Relaxed structures from a DFT study of Hf on Al's site next to interstitial H in Al2O3 (R-3c)

They can include metastable forms, forms that only their symmetry keeps from distorting, and reference structures, such as a clean host or a free molecule. Many lattices were held, and may come from another functional. Learned potentials proposed many of the starting structures, and made any amorphous part.

A supercell with the defect (31 Al, 1 H, 1 Hf and 48 O atoms, charge -2), relaxed in r2SCAN:
81
Lattice="4.7596 8.2438 0 9.5191 0 0 4.7596 -2.7479 -8.6642" pbc="T T T"
Al 9.545 0.006 -8.428
Al 11.889 4.098 -8.434
Al 16.668 4.136 -8.444
Al 14.323 -0.01 -8.305
H 5.883 -2.355 -7.746
O 10.44 -1.401 -7.595
O 12.502 -0.077 -7.638
O 10.268 1.476 -7.59
O 15.057 1.553 -7.592
O 12.839 2.729 -7.592
O 8.062 2.798 -7.587
O 10.243 3.877 -7.561
O 15.047 4.003 -7.59
O 12.811 5.401 -7.632
O 17.381 5.615 -7.574
O 8.062 0.17 -7.515
Al 11.888 1.378 -6.757
O 5.016 -0.796 -6.718
Al 7.187 1.48 -6.678
Al 9.472 5.448 -6.69
Al 14.327 5.465 -6.727
Hf 6.967 -1.389 -6.638
Al 14.284 2.75 -6.269
Al 11.854 -1.378 -6.246
Al 9.545 2.738 -6.247
O 8.862 -1.507 -5.425
O 11.154 0.122 -5.416
O 13.356 1.357 -5.442
O 11.192 2.612 -5.41
O 6.403 2.697 -5.4
O 8.739 4.177 -5.406
O 13.541 4.204 -5.396
O 15.72 5.458 -5.423
O 6.519 0.283 -5.319
O 8.645 1.455 -5.335
O 10.846 5.378 -5.338
O 3.735 -1.626 -5.128
Al 4.789 -0.132 -4.916
Al 9.501 -0.001 -4.596
Al 11.876 4.105 -4.575
Al 7.124 4.13 -4.544
Al 11.921 1.351 -4.099
Al 14.268 5.501 -4.119
Al 7.127 1.4 -4.034
Al 9.477 5.467 -4.046
O 12.633 2.872 -3.276
O 12.616 5.401 -3.269
O 10.262 6.999 -3.307
O 15.012 6.962 -3.262
O 3.277 0.026 -3.217
O 8.085 0.008 -3.225
O 5.502 1.312 -3.206
O 10.261 1.257 -3.229
O 7.866 2.848 -3.188
O 5.674 4.135 -3.249
O 10.42 4.12 -3.243
O 7.852 5.31 -3.171
Al 4.762 2.766 -2.418
Al 9.531 2.756 -2.374
Al 7.156 6.852 -2.431
Al 11.886 6.891 -2.43
Al 4.758 0.02 -2.033
Al 11.921 4.174 -1.967
Al 9.525 -0.022 -1.946
Al 7.15 4.111 -1.886
O 1.664 -0.184 -1.16
O 10.994 2.83 -1.215
O 6.421 -0.098 -1.104
O 4.031 1.511 -1.109
O 6.211 2.75 -1.081
O 4.049 4.043 -1.133
O 6.413 5.589 -1.069
O 11.18 5.635 -1.114
O 8.631 6.84 -1.148
O 13.367 6.869 -1.084
O 8.85 1.466 -1.02
O 8.802 3.994 -1.045
Al 2.312 1.406 -0.518
Al 7.147 1.387 -0.231
Al 4.76 5.482 -0.219
Al 9.535 5.504 -0.248

A supercell with the defect (31 Al, 1 H, 1 Hf and 48 O atoms, charge -2), relaxed in HSE06:
81
Lattice="4.7596 8.2438 0 9.5191 0 0 4.7596 -2.7479 -8.6642" pbc="T T T"
Al 9.543 0.006 -8.425
Al 11.889 4.098 -8.431
Al 16.669 4.136 -8.444
Al 14.315 -0.004 -8.306
H 5.885 -2.361 -7.751
O 10.44 -1.402 -7.594
O 12.501 -0.078 -7.636
O 10.267 1.476 -7.588
O 15.056 1.554 -7.594
O 12.84 2.728 -7.591
O 8.062 2.798 -7.587
O 10.242 3.874 -7.561
O 15.047 4.001 -7.59
O 12.81 5.395 -7.622
O 17.381 5.615 -7.574
O 8.062 0.168 -7.508
Al 11.887 1.378 -6.758
O 5.022 -0.796 -6.726
Al 7.187 1.481 -6.679
Al 9.471 5.449 -6.692
Al 14.328 5.462 -6.726
Hf 6.968 -1.391 -6.645
Al 14.284 2.749 -6.268
Al 11.854 -1.377 -6.246
Al 9.546 2.738 -6.245
O 8.861 -1.508 -5.424
O 11.154 0.121 -5.415
O 13.357 1.355 -5.443
O 11.193 2.612 -5.409
O 6.404 2.696 -5.401
O 8.741 4.179 -5.407
O 13.544 4.201 -5.393
O 15.721 5.459 -5.422
O 6.52 0.281 -5.321
O 8.646 1.455 -5.334
O 10.848 5.382 -5.34
O 3.74 -1.624 -5.132
Al 4.791 -0.132 -4.924
Al 9.501 -0.002 -4.598
Al 11.877 4.106 -4.576
Al 7.126 4.13 -4.546
Al 11.921 1.35 -4.096
Al 14.268 5.502 -4.117
Al 7.126 1.399 -4.033
Al 9.479 5.468 -4.046
O 12.632 2.871 -3.274
O 12.616 5.401 -3.268
O 10.262 7.001 -3.307
O 15.01 6.962 -3.262
O 3.276 0.025 -3.216
O 8.085 0.008 -3.224
O 5.502 1.313 -3.206
O 10.26 1.257 -3.228
O 7.866 2.849 -3.188
O 5.675 4.135 -3.248
O 10.42 4.121 -3.245
O 7.852 5.311 -3.172
Al 4.762 2.766 -2.418
Al 9.531 2.758 -2.376
Al 7.155 6.853 -2.432
Al 11.885 6.891 -2.431
Al 4.758 0.021 -2.035
Al 11.921 4.175 -1.966
Al 9.523 -0.022 -1.945
Al 7.149 4.112 -1.885
O 1.662 -0.186 -1.16
O 10.99 2.834 -1.214
O 6.422 -0.098 -1.104
O 4.031 1.511 -1.109
O 6.211 2.751 -1.079
O 4.048 4.043 -1.13
O 6.414 5.589 -1.068
O 11.179 5.636 -1.115
O 8.63 6.842 -1.147
O 13.366 6.869 -1.084
O 8.851 1.468 -1.017
O 8.801 3.995 -1.045
Al 2.31 1.407 -0.524
Al 7.146 1.387 -0.232
Al 4.76 5.482 -0.219
Al 9.534 5.506 -0.249

A supercell with the defect (31 Al, 1 H, 1 Hf and 48 O atoms, charge -2), relaxed in PBEsol:
81
Lattice="4.7596 8.2438 0 9.5191 0 0 4.7596 -2.7479 -8.6642" pbc="T T T"
Al 9.548 0.003 -8.431
Al 11.886 4.105 -8.436
Al 16.666 4.136 -8.442
Al 14.345 -0.03 -8.296
H 5.884 -2.34 -7.767
O 12.805 5.43 -7.651
O 10.444 -1.4 -7.597
O 12.508 -0.077 -7.643
O 10.266 1.478 -7.592
O 15.056 1.549 -7.59
O 12.839 2.736 -7.593
O 8.063 2.795 -7.588
O 10.241 3.883 -7.561
O 15.042 4.001 -7.591
O 17.38 5.615 -7.574
O 8.055 0.154 -7.525
Al 11.891 1.379 -6.761
O 5 -0.808 -6.687
Al 7.184 1.474 -6.683
Al 9.471 5.452 -6.689
Al 14.323 5.47 -6.732
Hf 6.957 -1.388 -6.616
Al 14.283 2.749 -6.267
Al 11.861 -1.375 -6.246
Al 9.544 2.738 -6.247
O 8.85 -1.506 -5.43
O 11.153 0.125 -5.42
O 13.352 1.362 -5.44
O 11.191 2.613 -5.411
O 6.403 2.693 -5.399
O 8.741 4.178 -5.406
O 13.538 4.209 -5.403
O 15.716 5.46 -5.425
O 6.521 0.274 -5.319
O 8.641 1.453 -5.338
O 10.848 5.38 -5.335
O 8.479 6.615 -5.102
Al 4.78 -0.124 -4.871
Al 9.5 -0.001 -4.601
Al 11.877 4.105 -4.576
Al 7.124 4.132 -4.545
Al 11.917 1.354 -4.098
Al 14.268 5.5 -4.12
Al 7.131 1.401 -4.035
Al 9.477 5.463 -4.04
O 12.634 2.873 -3.279
O 5.674 4.133 -3.251
O 12.618 5.401 -3.271
O 10.261 6.998 -3.303
O 15.012 6.964 -3.266
O 3.285 0.028 -3.222
O 8.087 0.009 -3.227
O 5.494 1.299 -3.22
O 10.26 1.256 -3.232
O 7.865 2.848 -3.188
O 10.424 4.117 -3.244
O 7.852 5.302 -3.163
Al 4.761 2.762 -2.425
Al 9.532 2.755 -2.372
Al 7.158 6.85 -2.438
Al 11.889 6.891 -2.431
Al 4.759 0.017 -2.019
Al 11.924 4.175 -1.966
Al 9.529 -0.021 -1.944
Al 7.15 4.108 -1.879
O 1.669 -0.183 -1.16
O 10.999 2.832 -1.214
O 6.422 -0.098 -1.104
O 4.036 1.51 -1.109
O 6.21 2.744 -1.087
O 4.053 4.04 -1.134
O 6.412 5.592 -1.071
O 11.18 5.636 -1.113
O 8.63 6.839 -1.148
O 13.365 6.868 -1.086
O 8.853 1.462 -1.022
O 8.804 3.987 -1.044
Al 2.316 1.412 -0.494
Al 7.152 1.387 -0.234
Al 4.76 5.482 -0.223
Al 9.532 5.496 -0.25

A supercell with the defect (31 Al, 1 H, 1 Hf and 48 O atoms, charge -2), relaxed in RPBE:
81
Lattice="4.7596 8.2438 0 9.5191 0 0 4.7596 -2.7479 -8.6642" pbc="T T T"
Al 9.549 0.002 -8.433
Al 11.886 4.105 -8.438
Al 16.666 4.136 -8.443
Al 14.357 -0.04 -8.297
H 5.879 -2.346 -7.76
O 12.81 5.431 -7.661
O 10.44 -1.4 -7.597
O 12.509 -0.072 -7.648
O 10.268 1.474 -7.593
O 15.06 1.544 -7.592
O 12.835 2.736 -7.593
O 8.059 2.796 -7.588
O 10.244 3.885 -7.561
O 15.044 4.004 -7.592
O 17.383 5.611 -7.574
O 8.052 0.158 -7.534
Al 11.892 1.378 -6.762
O 4.989 -0.814 -6.684
Al 7.184 1.476 -6.683
Al 9.473 5.448 -6.695
Al 14.324 5.47 -6.733
Hf 6.954 -1.388 -6.619
Al 14.283 2.749 -6.268
Al 11.863 -1.373 -6.247
Al 9.545 2.737 -6.247
O 8.85 -1.501 -5.429
O 11.151 0.123 -5.42
O 13.356 1.363 -5.438
O 11.189 2.616 -5.411
O 6.401 2.696 -5.4
O 8.739 4.176 -5.407
O 13.533 4.208 -5.407
O 15.719 5.459 -5.427
O 6.518 0.272 -5.315
O 8.645 1.451 -5.341
O 10.852 5.379 -5.334
O 8.469 6.622 -5.089
Al 4.777 -0.123 -4.864
Al 9.501 -0.001 -4.6
Al 11.878 4.104 -4.575
Al 7.124 4.132 -4.544
Al 11.917 1.355 -4.098
Al 14.268 5.502 -4.121
Al 7.13 1.4 -4.034
Al 9.476 5.464 -4.041
O 12.637 2.871 -3.28
O 5.669 4.134 -3.252
O 12.62 5.406 -3.272
O 10.264 6.996 -3.303
O 15.016 6.96 -3.265
O 3.282 0.032 -3.217
O 8.084 0.009 -3.225
O 5.493 1.302 -3.221
O 10.262 1.26 -3.232
O 7.868 2.842 -3.188
O 10.42 4.118 -3.243
O 7.854 5.302 -3.16
Al 4.76 2.763 -2.425
Al 9.532 2.755 -2.37
Al 7.16 6.851 -2.439
Al 11.889 6.892 -2.431
Al 4.759 0.019 -2.016
Al 11.925 4.177 -1.966
Al 9.53 -0.021 -1.944
Al 7.151 4.108 -1.878
O 1.667 -0.179 -1.157
O 11.004 2.833 -1.213
O 6.42 -0.093 -1.104
O 4.033 1.507 -1.106
O 6.214 2.743 -1.09
O 4.051 4.045 -1.135
O 6.41 5.588 -1.071
O 11.178 5.633 -1.114
O 8.635 6.838 -1.149
O 13.37 6.869 -1.086
O 8.855 1.457 -1.019
O 8.803 3.989 -1.045
Al 2.315 1.413 -0.492
Al 9.532 5.494 -0.251
Al 7.154 1.388 -0.234
Al 4.76 5.482 -0.224
